Relaxed structures from a DFT study of an adlayer of CO on Rh(211)

They can include metastable forms and reference structures, such as a clean host or a free molecule. Learned potentials proposed many of the starting structures, and made any amorphous part.

A slab (CORh72), relaxed in rev-vdW-DF2 with the first 36 atoms held:
74
Lattice="10.4379 0 0 -2.0876 10.227 0 0 0 25" pbc="T T F"
Rh 9.394 0.852 6
Rh 7.307 2.557 6
Rh 5.219 4.261 6
Rh 3.131 5.966 6
Rh 1.044 7.67 6
Rh -1.044 9.375 6
Rh 3.479 0 6.778
Rh 1.392 1.704 6.778
Rh -0.696 3.409 6.778
Rh 7.654 5.114 6.778
Rh 5.567 6.818 6.778
Rh 3.479 8.523 6.778
Rh 5.915 0.852 7.556
Rh 3.827 2.557 7.556
Rh 1.74 4.261 7.556
Rh -0.348 5.966 7.556
Rh 8.002 7.67 7.556
Rh 5.915 9.375 7.556
Rh 0 0 8.334
Rh 8.35 1.704 8.334
Rh 6.263 3.409 8.334
Rh 4.175 5.114 8.334
Rh 2.088 6.818 8.334
Rh 0 8.523 8.334
Rh 2.436 0.852 9.112
Rh 0.348 2.557 9.112
Rh 8.698 4.261 9.112
Rh 6.611 5.966 9.112
Rh 4.523 7.67 9.112
Rh 2.436 9.375 9.112
Rh 6.959 0 9.89
Rh 4.871 1.704 9.89
Rh 2.783 3.409 9.89
Rh 0.696 5.114 9.89
Rh -1.392 6.818 9.89
Rh 6.959 8.523 9.89
Rh 9.384 0.838 10.657
Rh 7.295 2.545 10.654
Rh 5.209 4.249 10.657
Rh 3.122 5.952 10.654
Rh 1.032 7.657 10.657
Rh -1.052 9.364 10.657
Rh 1.377 1.683 11.404
Rh 9.724 3.384 11.393
Rh 7.638 5.094 11.393
Rh 5.551 6.798 11.393
Rh 3.458 8.5 11.393
Rh 1.373 10.208 11.404
Rh 5.904 0.851 12.17
Rh 3.828 2.557 12.192
Rh 1.741 4.251 12.17
Rh -0.35 5.964 12.175
Rh 8.003 7.67 12.178
Rh 5.913 9.372 12.175
Rh 0.001 0.001 13.041
Rh 8.342 1.703 13.034
Rh 6.261 3.413 13.026
Rh 4.18 5.113 13.026
Rh 2.088 6.809 13.034
Rh 0 8.523 13.041
Rh 0.305 2.555 13.683
Rh 8.688 4.255 13.691
Rh 6.607 5.961 13.697
Rh 4.519 7.659 13.691
Rh 2.442 9.332 13.683
Rh 2.405 0.815 13.767
Rh 0.66 5.076 14.409
Rh 9.011 6.774 14.413
Rh 6.922 8.479 14.413
Rh 4.841 10.185 14.409
Rh 4.884 1.646 14.47
Rh 2.724 3.411 14.47
C 3.121 1.692 15.538
O 2.912 1.437 16.683

A slab (CORh72), relaxed in rev-vdW-DF2 with the first 36 atoms held:
74
Lattice="10.4379 0 0 -2.0876 10.227 0 0 0 25" pbc="T T F"
Rh 9.394 0.852 6
Rh 7.307 2.557 6
Rh 5.219 4.261 6
Rh 3.131 5.966 6
Rh 1.044 7.67 6
Rh -1.044 9.375 6
Rh 3.479 0 6.778
Rh 1.392 1.704 6.778
Rh -0.696 3.409 6.778
Rh 7.654 5.114 6.778
Rh 5.567 6.818 6.778
Rh 3.479 8.523 6.778
Rh 5.915 0.852 7.556
Rh 3.827 2.557 7.556
Rh 1.74 4.261 7.556
Rh -0.348 5.966 7.556
Rh 8.002 7.67 7.556
Rh 5.915 9.375 7.556
Rh 0 0 8.334
Rh 8.35 1.704 8.334
Rh 6.263 3.409 8.334
Rh 4.175 5.114 8.334
Rh 2.088 6.818 8.334
Rh 0 8.523 8.334
Rh 2.436 0.852 9.112
Rh 0.348 2.557 9.112
Rh 8.698 4.261 9.112
Rh 6.611 5.966 9.112
Rh 4.523 7.67 9.112
Rh 2.436 9.375 9.112
Rh 6.959 0 9.89
Rh 4.871 1.704 9.89
Rh 2.783 3.409 9.89
Rh 0.696 5.114 9.89
Rh -1.392 6.818 9.89
Rh 6.959 8.523 9.89
Rh 9.382 0.837 10.662
Rh 7.294 2.542 10.662
Rh 5.207 4.246 10.654
Rh 3.12 5.953 10.657
Rh 1.034 7.656 10.657
Rh -1.056 9.36 10.654
Rh 1.376 1.68 11.396
Rh 9.727 3.39 11.391
Rh 7.634 5.093 11.396
Rh 5.544 6.798 11.399
Rh 3.462 8.502 11.401
Rh 1.377 10.2 11.399
Rh 5.921 0.844 12.191
Rh 3.836 2.547 12.186
Rh 1.738 4.26 12.177
Rh -0.348 5.964 12.177
Rh 7.992 7.677 12.186
Rh 5.905 9.379 12.191
Rh 10.435 0.003 13.036
Rh 8.354 1.708 13.035
Rh 6.266 3.407 13.036
Rh 4.174 5.107 13.036
Rh 2.087 6.818 13.043
Rh -0.006 8.52 13.036
Rh 2.425 0.843 13.694
Rh 0.341 2.551 13.692
Rh 8.694 4.253 13.692
Rh 6.603 5.953 13.694
Rh 4.519 7.645 13.698
Rh 2.412 9.365 13.698
Rh 4.822 1.67 14.419
Rh 2.745 3.368 14.41
Rh 0.66 5.07 14.418
Rh 9.013 6.772 14.41
Rh 6.935 8.467 14.419
Rh 4.84 10.189 14.501
C 6.964 0 16.347
O 6.993 0.032 17.503

A slab (CORh72), relaxed in rev-vdW-DF2 with the first 36 atoms held:
74
Lattice="10.4379 0 0 -2.0876 10.227 0 0 0 25" pbc="T T F"
Rh 9.394 0.852 6
Rh 7.307 2.557 6
Rh 5.219 4.261 6
Rh 3.131 5.966 6
Rh 1.044 7.67 6
Rh -1.044 9.375 6
Rh 3.479 0 6.778
Rh 1.392 1.704 6.778
Rh -0.696 3.409 6.778
Rh 7.654 5.114 6.778
Rh 5.567 6.818 6.778
Rh 3.479 8.523 6.778
Rh 5.915 0.852 7.556
Rh 3.827 2.557 7.556
Rh 1.74 4.261 7.556
Rh -0.348 5.966 7.556
Rh 8.002 7.67 7.556
Rh 5.915 9.375 7.556
Rh 0 0 8.334
Rh 8.35 1.704 8.334
Rh 6.263 3.409 8.334
Rh 4.175 5.114 8.334
Rh 2.088 6.818 8.334
Rh 0 8.523 8.334
Rh 2.436 0.852 9.112
Rh 0.348 2.557 9.112
Rh 8.698 4.261 9.112
Rh 6.611 5.966 9.112
Rh 4.523 7.67 9.112
Rh 2.436 9.375 9.112
Rh 6.959 0 9.89
Rh 4.871 1.704 9.89
Rh 2.783 3.409 9.89
Rh 0.696 5.114 9.89
Rh -1.392 6.818 9.89
Rh 6.959 8.523 9.89
Rh 9.382 0.838 10.657
Rh 7.295 2.541 10.655
Rh 5.208 4.249 10.655
Rh 3.121 5.952 10.653
Rh 1.034 7.657 10.655
Rh -1.057 9.36 10.655
Rh 1.375 1.681 11.398
Rh 9.723 3.388 11.399
Rh 7.638 5.086 11.397
Rh 5.55 6.793 11.395
Rh 3.459 8.501 11.395
Rh 1.369 10.205 11.397
Rh 5.909 0.851 12.18
Rh 3.828 2.56 12.178
Rh 1.742 4.262 12.182
Rh -0.344 5.967 12.179
Rh 8.002 7.664 12.18
Rh 5.912 9.372 12.176
Rh 8.35 1.702 13.043
Rh 6.251 3.401 13.035
Rh 4.18 5.117 13.028
Rh 2.09 6.824 13.028
Rh -0.005 8.51 13.035
Rh 8.348 10.226 13.043
Rh 2.425 0.829 13.695
Rh 0.327 2.531 13.69
Rh 8.678 4.247 13.695
Rh 6.607 5.954 13.694
Rh 4.518 7.664 13.692
Rh 2.424 9.368 13.694
Rh 4.833 1.659 14.416
Rh 9.009 6.772 14.417
Rh 6.923 8.479 14.413
Rh 4.835 10.183 14.413
Rh 2.741 3.382 14.47
Rh 0.678 5.066 14.47
C 2.126 4.733 15.827
O 2.446 5.123 16.887

A slab (CORh72), relaxed in rev-vdW-DF2 with the first 36 atoms held:
74
Lattice="10.4379 0 0 -2.0876 10.227 0 0 0 25" pbc="T T F"
Rh 9.394 0.852 6
Rh 7.307 2.557 6
Rh 5.219 4.261 6
Rh 3.131 5.966 6
Rh 1.044 7.67 6
Rh -1.044 9.375 6
Rh 3.479 0 6.778
Rh 1.392 1.704 6.778
Rh -0.696 3.409 6.778
Rh 7.654 5.114 6.778
Rh 5.567 6.818 6.778
Rh 3.479 8.523 6.778
Rh 5.915 0.852 7.556
Rh 3.827 2.557 7.556
Rh 1.74 4.261 7.556
Rh -0.348 5.966 7.556
Rh 8.002 7.67 7.556
Rh 5.915 9.375 7.556
Rh 0 0 8.334
Rh 8.35 1.704 8.334
Rh 6.263 3.409 8.334
Rh 4.175 5.114 8.334
Rh 2.088 6.818 8.334
Rh 0 8.523 8.334
Rh 2.436 0.852 9.112
Rh 0.348 2.557 9.112
Rh 8.698 4.261 9.112
Rh 6.611 5.966 9.112
Rh 4.523 7.67 9.112
Rh 2.436 9.375 9.112
Rh 6.959 0 9.89
Rh 4.871 1.704 9.89
Rh 2.783 3.409 9.89
Rh 0.696 5.114 9.89
Rh -1.392 6.818 9.89
Rh 6.959 8.523 9.89
Rh 9.385 0.84 10.65
Rh 3.121 5.955 10.65
Rh 7.292 2.541 10.656
Rh 5.207 4.244 10.656
Rh 1.028 7.656 10.66
Rh -1.055 9.357 10.66
Rh 1.373 1.679 11.392
Rh 9.723 3.387 11.394
Rh 7.633 5.087 11.403
Rh 5.549 6.795 11.394
Rh 3.458 8.499 11.392
Rh 1.361 10.19 11.412
Rh 5.91 0.849 12.176
Rh 3.825 2.552 12.176
Rh 1.74 4.262 12.172
Rh -0.349 5.959 12.176
Rh 7.996 7.668 12.176
Rh 5.916 9.375 12.172
Rh -0.002 0.011 13.031
Rh 8.353 1.69 13.03
Rh 6.265 3.411 13.036
Rh 4.161 5.113 13.03
Rh 2.099 6.819 13.031
Rh 0.017 8.543 13.173
Rh 2.434 0.883 13.701
Rh 0.336 2.557 13.693
Rh 8.688 4.227 13.697
Rh 6.579 5.949 13.697
Rh 4.526 7.659 13.693
Rh 2.466 9.38 13.701
Rh 4.849 1.678 14.418
Rh 2.751 3.382 14.414
Rh 0.669 5.063 14.412
Rh 8.996 6.757 14.425
Rh 6.914 8.486 14.412
Rh 4.851 10.19 14.414
C -0.258 8.205 15.143
O 0.077 8.615 16.195

A slab (CORh72), relaxed in rev-vdW-DF2 with the first 36 atoms held:
74
Lattice="10.4379 0 0 -2.0876 10.227 0 0 0 25" pbc="T T F"
Rh 9.394 0.852 6
Rh 7.307 2.557 6
Rh 5.219 4.261 6
Rh 3.131 5.966 6
Rh 1.044 7.67 6
Rh -1.044 9.375 6
Rh 3.479 0 6.778
Rh 1.392 1.704 6.778
Rh -0.696 3.409 6.778
Rh 7.654 5.114 6.778
Rh 5.567 6.818 6.778
Rh 3.479 8.523 6.778
Rh 5.915 0.852 7.556
Rh 3.827 2.557 7.556
Rh 1.74 4.261 7.556
Rh -0.348 5.966 7.556
Rh 8.002 7.67 7.556
Rh 5.915 9.375 7.556
Rh 0 0 8.334
Rh 8.35 1.704 8.334
Rh 6.263 3.409 8.334
Rh 4.175 5.114 8.334
Rh 2.088 6.818 8.334
Rh 0 8.523 8.334
Rh 2.436 0.852 9.112
Rh 0.348 2.557 9.112
Rh 8.698 4.261 9.112
Rh 6.611 5.966 9.112
Rh 4.523 7.67 9.112
Rh 2.436 9.375 9.112
Rh 6.959 0 9.89
Rh 4.871 1.704 9.89
Rh 2.783 3.409 9.89
Rh 0.696 5.114 9.89
Rh -1.392 6.818 9.89
Rh 6.959 8.523 9.89
Rh 9.387 0.843 10.65
Rh 7.296 2.542 10.653
Rh 5.21 4.249 10.656
Rh 3.121 5.955 10.656
Rh 1.032 7.657 10.653
Rh -1.052 9.366 10.65
Rh 1.373 1.682 11.391
Rh 9.72 3.386 11.394
Rh 7.628 5.092 11.398
Rh 5.551 6.798 11.402
Rh 3.463 8.492 11.398
Rh 1.373 10.201 11.394
Rh 5.912 0.848 12.173
Rh 3.824 2.558 12.181
Rh 1.741 4.258 12.181
Rh -0.351 5.962 12.173
Rh 7.996 7.675 12.173
Rh 5.921 9.37 12.173
Rh -0.001 -0.001 13.04
Rh 8.352 1.7 13.038
Rh 6.275 3.382 13.018
Rh 2.059 6.825 13.018
Rh -0.004 8.524 13.038
Rh 4.155 5.09 13.086
Rh 2.422 0.837 13.688
Rh 0.336 2.541 13.688
Rh 8.689 4.251 13.692
Rh 2.428 9.364 13.692
Rh 6.632 5.948 13.773
Rh 4.502 7.687 13.773
Rh 4.831 1.654 14.412
Rh 2.72 3.332 14.435
Rh 0.655 5.064 14.412
Rh 9.026 6.778 14.411
Rh 6.965 8.531 14.421
Rh 4.836 10.2 14.411
C 4.833 5.919 14.838
O 4.639 5.682 15.991

A slab (C6O6Rh72), relaxed in rev-vdW-DF2 with the first 36 atoms held:
84
Lattice="10.4379 0 0 -2.0876 10.227 0 0 0 25" pbc="T T F"
Rh 9.394 0.852 6
Rh 7.307 2.557 6
Rh 5.219 4.261 6
Rh 3.131 5.966 6
Rh 1.044 7.67 6
Rh -1.044 9.375 6
Rh 3.479 0 6.778
Rh 1.392 1.704 6.778
Rh -0.696 3.409 6.778
Rh 7.654 5.114 6.778
Rh 5.567 6.818 6.778
Rh 3.479 8.523 6.778
Rh 5.915 0.852 7.556
Rh 3.827 2.557 7.556
Rh 1.74 4.261 7.556
Rh -0.348 5.966 7.556
Rh 8.002 7.67 7.556
Rh 5.915 9.375 7.556
Rh 0 0 8.334
Rh 8.35 1.704 8.334
Rh 6.263 3.409 8.334
Rh 4.175 5.114 8.334
Rh 2.088 6.818 8.334
Rh 0 8.523 8.334
Rh 2.436 0.852 9.112
Rh 0.348 2.557 9.112
Rh 8.698 4.261 9.112
Rh 6.611 5.966 9.112
Rh 4.523 7.67 9.112
Rh 2.436 9.375 9.112
Rh 6.959 0 9.89
Rh 4.871 1.704 9.89
Rh 2.783 3.409 9.89
Rh 0.696 5.114 9.89
Rh -1.392 6.818 9.89
Rh 6.959 8.523 9.89
Rh 9.38 0.835 10.646
Rh 7.293 2.54 10.647
Rh 5.205 4.245 10.647
Rh 3.118 5.949 10.648
Rh 1.03 7.654 10.647
Rh -1.057 9.358 10.647
Rh 1.381 1.688 11.412
Rh 9.728 3.395 11.412
Rh 7.644 5.098 11.412
Rh 5.553 6.804 11.412
Rh 3.469 8.507 11.412
Rh 1.378 10.213 11.412
Rh 5.917 0.854 12.19
Rh 3.832 2.563 12.209
Rh 1.741 4.263 12.19
Rh -0.343 5.972 12.209
Rh 8.004 7.672 12.19
Rh 5.92 9.38 12.21
Rh -0.002 0.006 13.007
Rh 8.357 1.704 13.007
Rh 6.261 3.415 13.007
Rh 4.181 5.113 13.007
Rh 2.086 6.824 13.007
Rh 0.007 8.522 13.007
Rh 2.405 0.815 13.697
Rh 0.334 2.539 13.695
Rh 8.668 4.224 13.697
Rh 6.597 5.95 13.695
Rh 4.493 7.634 13.697
Rh 2.423 9.358 13.695
Rh 4.87 1.683 14.541
Rh 2.763 3.403 14.543
Rh 0.694 5.092 14.543
Rh 9.026 6.812 14.541
Rh 6.959 8.505 14.544
Rh 4.853 10.223 14.544
C 6.419 1.476 15.838
C 2.237 4.87 15.848
C 8.514 8.29 15.837
C 3.66 2.351 16.025
C -0.514 5.763 16.026
C 5.778 9.207 16.035
O 6.833 1.987 16.802
O 2.646 5.37 16.82
O -1.506 8.799 16.801
O 3.513 2.169 17.17
O -0.662 5.585 17.171
O 5.652 9.052 17.186

A slab (C6O6Rh72), relaxed in rev-vdW-DF2 with the first 36 atoms held:
84
Lattice="10.4379 0 0 -2.0876 10.227 0 0 0 25" pbc="T T F"
Rh 9.394 0.852 6
Rh 7.307 2.557 6
Rh 5.219 4.261 6
Rh 3.131 5.966 6
Rh 1.044 7.67 6
Rh -1.044 9.375 6
Rh 3.479 0 6.778
Rh 1.392 1.704 6.778
Rh -0.696 3.409 6.778
Rh 7.654 5.114 6.778
Rh 5.567 6.818 6.778
Rh 3.479 8.523 6.778
Rh 5.915 0.852 7.556
Rh 3.827 2.557 7.556
Rh 1.74 4.261 7.556
Rh -0.348 5.966 7.556
Rh 8.002 7.67 7.556
Rh 5.915 9.375 7.556
Rh 0 0 8.334
Rh 8.35 1.704 8.334
Rh 6.263 3.409 8.334
Rh 4.175 5.114 8.334
Rh 2.088 6.818 8.334
Rh 0 8.523 8.334
Rh 2.436 0.852 9.112
Rh 0.348 2.557 9.112
Rh 8.698 4.261 9.112
Rh 6.611 5.966 9.112
Rh 4.523 7.67 9.112
Rh 2.436 9.375 9.112
Rh 6.959 0 9.89
Rh 4.871 1.704 9.89
Rh 2.783 3.409 9.89
Rh 0.696 5.114 9.89
Rh -1.392 6.818 9.89
Rh 6.959 8.523 9.89
Rh 9.38 0.835 10.647
Rh 7.293 2.54 10.648
Rh 5.205 4.244 10.647
Rh 3.118 5.949 10.648
Rh 1.03 7.653 10.647
Rh -1.058 9.358 10.648
Rh 1.381 1.688 11.412
Rh 9.728 3.395 11.412
Rh 7.644 5.097 11.412
Rh 5.553 6.804 11.412
Rh 3.468 8.506 11.412
Rh 1.378 10.213 11.412
Rh 5.916 0.853 12.19
Rh 3.832 2.562 12.21
Rh 1.741 4.262 12.19
Rh -0.344 5.971 12.21
Rh 8.003 7.671 12.19
Rh 5.919 9.38 12.21
Rh 10.435 0.005 13.007
Rh 8.355 1.702 13.008
Rh 6.26 3.414 13.008
Rh 4.181 5.111 13.007
Rh 2.085 6.823 13.007
Rh 0.005 8.52 13.007
Rh 2.404 0.814 13.698
Rh 0.332 2.537 13.694
Rh 8.667 4.223 13.698
Rh 6.595 5.946 13.694
Rh 4.492 7.632 13.698
Rh 2.419 9.355 13.694
Rh 4.868 1.679 14.543
Rh 2.759 3.401 14.542
Rh 0.693 5.088 14.543
Rh 9.022 6.81 14.543
Rh 6.955 8.497 14.542
Rh 4.846 10.218 14.543
C 6.388 1.431 15.87
C 2.219 4.847 15.864
C 8.479 8.255 15.866
C 3.629 2.315 16.017
C -0.543 5.726 16.017
C 5.714 9.128 16.016
O 2.614 5.331 16.85
O 6.778 1.908 16.86
O -1.566 8.737 16.853
O 3.459 2.108 17.154
O -0.712 5.519 17.155
O 5.543 8.918 17.152

A slab (C6O6Rh72), relaxed in rev-vdW-DF2 with the first 36 atoms held:
84
Lattice="10.4379 0 0 -2.0876 10.227 0 0 0 25" pbc="T T F"
Rh 9.394 0.852 6
Rh 7.307 2.557 6
Rh 5.219 4.261 6
Rh 3.131 5.966 6
Rh 1.044 7.67 6
Rh -1.044 9.375 6
Rh 3.479 0 6.778
Rh 1.392 1.704 6.778
Rh -0.696 3.409 6.778
Rh 7.654 5.114 6.778
Rh 5.567 6.818 6.778
Rh 3.479 8.523 6.778
Rh 5.915 0.852 7.556
Rh 3.827 2.557 7.556
Rh 1.74 4.261 7.556
Rh -0.348 5.966 7.556
Rh 8.002 7.67 7.556
Rh 5.915 9.375 7.556
Rh 0 0 8.334
Rh 8.35 1.704 8.334
Rh 6.263 3.409 8.334
Rh 4.175 5.114 8.334
Rh 2.088 6.818 8.334
Rh 0 8.523 8.334
Rh 2.436 0.852 9.112
Rh 0.348 2.557 9.112
Rh 8.698 4.261 9.112
Rh 6.611 5.966 9.112
Rh 4.523 7.67 9.112
Rh 2.436 9.375 9.112
Rh 6.959 0 9.89
Rh 4.871 1.704 9.89
Rh 2.783 3.409 9.89
Rh 0.696 5.114 9.89
Rh -1.392 6.818 9.89
Rh 6.959 8.523 9.89
Rh 7.292 2.539 10.648
Rh 3.118 5.948 10.646
Rh 1.03 7.653 10.641
Rh -1.058 9.358 10.646
Rh 9.38 0.837 10.65
Rh 5.207 4.245 10.651
Rh 1.381 1.69 11.412
Rh 9.732 3.397 11.411
Rh 7.644 5.101 11.41
Rh 5.555 6.804 11.412
Rh 3.47 8.504 11.411
Rh 1.376 10.214 11.412
Rh 5.916 0.853 12.185
Rh 3.833 2.563 12.207
Rh 1.745 4.263 12.204
Rh -0.343 5.972 12.196
Rh 8.003 7.676 12.204
Rh 5.92 9.382 12.207
Rh 8.356 1.715 13.01
Rh 6.272 3.417 13.01
Rh 4.176 5.105 13.012
Rh 2.092 6.824 12.996
Rh 0.005 8.528 12.996
Rh 8.342 10.226 13.011
Rh 2.401 0.817 13.701
Rh 0.318 2.53 13.693
Rh 8.693 4.255 13.701
Rh 6.592 5.932 13.694
Rh 4.496 7.629 13.701
Rh 2.417 9.351 13.684
Rh 4.872 1.672 14.529
Rh 0.719 5.136 14.549
Rh -1.372 6.847 14.55
Rh 4.84 10.222 14.531
Rh 2.735 3.375 14.552
Rh 6.936 8.47 14.552
C 0.3 6.756 15.696
C 6.359 1.4 15.886
C 3.507 2.116 15.954
C 2.004 4.526 16.029
C 8.227 8.008 16.021
C 5.564 8.992 15.963
O 0.813 7.38 16.541
O 6.726 1.85 16.898
O 3.262 1.774 17.045
O 8.427 8.254 17.144
O 5.289 8.693 17.06
O 2.185 4.753 17.159

A slab (C6O6Rh72), relaxed in rev-vdW-DF2 with the first 36 atoms held:
84
Lattice="10.4379 0 0 -2.0876 10.227 0 0 0 25" pbc="T T F"
Rh 9.394 0.852 6
Rh 7.307 2.557 6
Rh 5.219 4.261 6
Rh 3.131 5.966 6
Rh 1.044 7.67 6
Rh -1.044 9.375 6
Rh 3.479 0 6.778
Rh 1.392 1.704 6.778
Rh -0.696 3.409 6.778
Rh 7.654 5.114 6.778
Rh 5.567 6.818 6.778
Rh 3.479 8.523 6.778
Rh 5.915 0.852 7.556
Rh 3.827 2.557 7.556
Rh 1.74 4.261 7.556
Rh -0.348 5.966 7.556
Rh 8.002 7.67 7.556
Rh 5.915 9.375 7.556
Rh 0 0 8.334
Rh 8.35 1.704 8.334
Rh 6.263 3.409 8.334
Rh 4.175 5.114 8.334
Rh 2.088 6.818 8.334
Rh 0 8.523 8.334
Rh 2.436 0.852 9.112
Rh 0.348 2.557 9.112
Rh 8.698 4.261 9.112
Rh 6.611 5.966 9.112
Rh 4.523 7.67 9.112
Rh 2.436 9.375 9.112
Rh 6.959 0 9.89
Rh 4.871 1.704 9.89
Rh 2.783 3.409 9.89
Rh 0.696 5.114 9.89
Rh -1.392 6.818 9.89
Rh 6.959 8.523 9.89
Rh 7.294 2.539 10.646
Rh 5.205 4.244 10.641
Rh 3.117 5.949 10.646
Rh -1.058 9.357 10.648
Rh 9.382 0.836 10.651
Rh 1.03 7.655 10.651
Rh 1.382 1.692 11.41
Rh 9.73 3.395 11.412
Rh 7.645 5.095 11.411
Rh 5.551 6.805 11.411
Rh 3.468 8.508 11.412
Rh 1.381 10.215 11.411
Rh 5.92 0.853 12.204
Rh 3.832 2.562 12.196
Rh 1.74 4.267 12.204
Rh -0.343 5.972 12.207
Rh 8.003 7.671 12.185
Rh 5.92 9.381 12.207
Rh 0.009 0.008 13.01
Rh 8.351 1.696 13.012
Rh 6.267 3.415 12.996
Rh 4.18 5.119 12.996
Rh 2.079 6.816 13.012
Rh 0.005 8.533 13.01
Rh 2.43 0.846 13.701
Rh 0.328 2.522 13.694
Rh 8.671 4.22 13.701
Rh 6.592 5.942 13.684
Rh 4.489 7.635 13.701
Rh 2.406 9.348 13.694
Rh 4.893 1.727 14.548
Rh 2.802 3.437 14.549
Rh 9.015 6.813 14.53
Rh 6.96 8.491 14.53
Rh 0.673 5.061 14.553
Rh 4.823 10.193 14.554
C 4.474 3.347 15.695
C 8.452 8.221 15.883
C 6.173 1.113 16.031
C 1.953 4.58 16.027
C -0.704 5.578 15.961
C 5.604 8.944 15.959
O 4.985 3.971 16.54
O -1.617 8.673 16.893
O -0.984 5.278 17.056
O 5.364 8.606 17.053
O 6.35 1.338 17.162
O 2.144 4.809 17.154

A slab (C8O8Rh72), relaxed in rev-vdW-DF2 with the first 36 atoms held:
88
Lattice="10.4379 0 0 -2.0876 10.227 0 0 0 25" pbc="T T F"
Rh 9.394 0.852 6
Rh 7.307 2.557 6
Rh 5.219 4.261 6
Rh 3.131 5.966 6
Rh 1.044 7.67 6
Rh -1.044 9.375 6
Rh 3.479 0 6.778
Rh 1.392 1.704 6.778
Rh -0.696 3.409 6.778
Rh 7.654 5.114 6.778
Rh 5.567 6.818 6.778
Rh 3.479 8.523 6.778
Rh 5.915 0.852 7.556
Rh 3.827 2.557 7.556
Rh 1.74 4.261 7.556
Rh -0.348 5.966 7.556
Rh 8.002 7.67 7.556
Rh 5.915 9.375 7.556
Rh 0 0 8.334
Rh 8.35 1.704 8.334
Rh 6.263 3.409 8.334
Rh 4.175 5.114 8.334
Rh 2.088 6.818 8.334
Rh 0 8.523 8.334
Rh 2.436 0.852 9.112
Rh 0.348 2.557 9.112
Rh 8.698 4.261 9.112
Rh 6.611 5.966 9.112
Rh 4.523 7.67 9.112
Rh 2.436 9.375 9.112
Rh 6.959 0 9.89
Rh 4.871 1.704 9.89
Rh 2.783 3.409 9.89
Rh 0.696 5.114 9.89
Rh -1.392 6.818 9.89
Rh 6.959 8.523 9.89
Rh 7.297 2.547 10.633
Rh 5.21 4.25 10.632
Rh 3.121 5.958 10.646
Rh 9.389 0.841 10.652
Rh 1.033 7.656 10.654
Rh -1.058 9.359 10.653
Rh 1.381 1.688 11.421
Rh 9.731 3.393 11.407
Rh 7.645 5.099 11.414
Rh 5.546 6.805 11.405
Rh 3.471 8.512 11.421
Rh 1.378 10.21 11.401
Rh 5.918 0.854 12.194
Rh 3.829 2.558 12.194
Rh 1.744 4.266 12.199
Rh -0.338 5.97 12.201
Rh 7.997 7.675 12.191
Rh 5.923 9.378 12.211
Rh 8.329 1.712 12.984
Rh 6.268 3.422 12.987
Rh 4.187 5.097 12.98
Rh -0.004 8.516 12.978
Rh 2.058 6.795 13.085
Rh 8.333 10.194 13.103
Rh 0.312 2.534 13.748
Rh 8.661 4.209 13.734
Rh 6.56 5.945 13.682
Rh 2.465 0.833 13.761
Rh 4.511 7.622 13.774
Rh 2.404 9.393 13.759
Rh 6.971 0.028 14.53
Rh 2.827 3.452 14.547
Rh 0.661 5.024 14.549
Rh 8.979 6.784 14.515
Rh 4.941 1.782 14.567
Rh 6.931 8.447 14.59
C 0.683 0.826 14.858
C 2.725 7.63 14.852
C 4.445 3.393 15.74
C -1.043 5.145 15.693
C 6.535 1.484 15.844
O 0.518 0.645 16.019
O 2.536 7.438 16.009
C 5.704 9.154 16.035
C 1.759 4.31 16.078
C 8.259 7.835 16.061
O 4.9 4.014 16.617
O 9.009 4.715 16.719
O 6.975 1.95 16.817
O 1.782 4.308 17.242
O 8.447 8.01 17.195
O 5.491 8.98 17.169

A slab (C8O8Rh72), relaxed in rev-vdW-DF2 with the first 36 atoms held:
88
Lattice="10.4379 0 0 -2.0876 10.227 0 0 0 25" pbc="T T F"
Rh 9.394 0.852 6
Rh 7.307 2.557 6
Rh 5.219 4.261 6
Rh 3.131 5.966 6
Rh 1.044 7.67 6
Rh -1.044 9.375 6
Rh 3.479 0 6.778
Rh 1.392 1.704 6.778
Rh -0.696 3.409 6.778
Rh 7.654 5.114 6.778
Rh 5.567 6.818 6.778
Rh 3.479 8.523 6.778
Rh 5.915 0.852 7.556
Rh 3.827 2.557 7.556
Rh 1.74 4.261 7.556
Rh -0.348 5.966 7.556
Rh 8.002 7.67 7.556
Rh 5.915 9.375 7.556
Rh 0 0 8.334
Rh 8.35 1.704 8.334
Rh 6.263 3.409 8.334
Rh 4.175 5.114 8.334
Rh 2.088 6.818 8.334
Rh 0 8.523 8.334
Rh 2.436 0.852 9.112
Rh 0.348 2.557 9.112
Rh 8.698 4.261 9.112
Rh 6.611 5.966 9.112
Rh 4.523 7.67 9.112
Rh 2.436 9.375 9.112
Rh 6.959 0 9.89
Rh 4.871 1.704 9.89
Rh 2.783 3.409 9.89
Rh 0.696 5.114 9.89
Rh -1.392 6.818 9.89
Rh 6.959 8.523 9.89
Rh 9.385 0.84 10.645
Rh 5.208 4.25 10.645
Rh 3.13 5.96 10.642
Rh 1.032 7.656 10.641
Rh -1.05 9.373 10.642
Rh 7.296 2.544 10.653
Rh 1.375 1.696 11.43
Rh 9.73 3.396 11.431
Rh 7.644 5.099 11.431
Rh 5.562 6.8 11.43
Rh 3.475 8.504 11.414
Rh 1.374 10.219 11.414
Rh 5.916 0.854 12.191
Rh 3.824 2.562 12.207
Rh 1.732 4.255 12.193
Rh -0.347 5.967 12.207
Rh 7.998 7.662 12.193
Rh 5.921 9.373 12.207
Rh 8.342 1.7 12.99
Rh 6.259 3.4 12.99
Rh 4.162 5.114 12.988
Rh 2.082 6.827 13
Rh 0.01 8.519 13
Rh -2.085 10.214 12.988
Rh 2.423 0.805 13.698
Rh 8.674 4.232 13.695
Rh 4.479 7.648 13.698
Rh 2.424 9.361 13.694
Rh 0.308 2.505 13.86
Rh 6.567 5.916 13.86
Rh 6.946 0.002 14.548
Rh 4.875 1.693 14.548
Rh 2.797 3.432 14.541
Rh 0.726 5.14 14.546
Rh -1.372 6.852 14.546
Rh 6.978 8.541 14.541
C -0.062 2.081 15.623
C 6.226 5.468 15.622
C 6.442 1.497 15.823
C 2.334 4.979 15.777
C 8.587 8.396 15.777
C 3.73 2.445 16.043
C 5.825 9.257 16.043
C -0.388 5.916 16.05
O -0.283 1.832 16.724
O 6.027 5.202 16.724
O 2.789 5.527 16.703
O -1.405 8.951 16.703
O 6.872 2.025 16.773
O 3.617 2.322 17.199
O -0.475 5.81 17.21
O 5.726 9.121 17.199
